Relaxed crystal structures

MgB4O7 (Pmn21), relaxed in r2SCAN:
{"group": "Pmn2_1", "cell": {"a": 10.443, "b": 4.41, "c": 4.212}, "sites": [["Mg", "2a", 0, 0.0709, 0.04], ["B", "4b", 0.3769, 0.1756, 0.9789], ["B", "4b", 0.2497, 0.6759, 0.9519], ["O", "2a", 0, 0.7265, 0.3624], ["O", "4b", 0.3616, 0.8575, 0.8864], ["O", "4b", 0.366, 0.2085, 0.3174], ["O", "4b", 0.2269, 0.6341, 0.3124]]}

B2O3 (Aea2), no spin, relaxed in r2SCAN:
{"group": "Aea2", "cell": {"a": 4.559, "b": 7.807, "c": 4.122}, "sites": [["B", "8b", 0.9126, 0.1627, 0.4335], ["O", "4a", 0, 0, 0.5107], ["O", "8b", 0.1175, 0.2959, 0.5823]]}
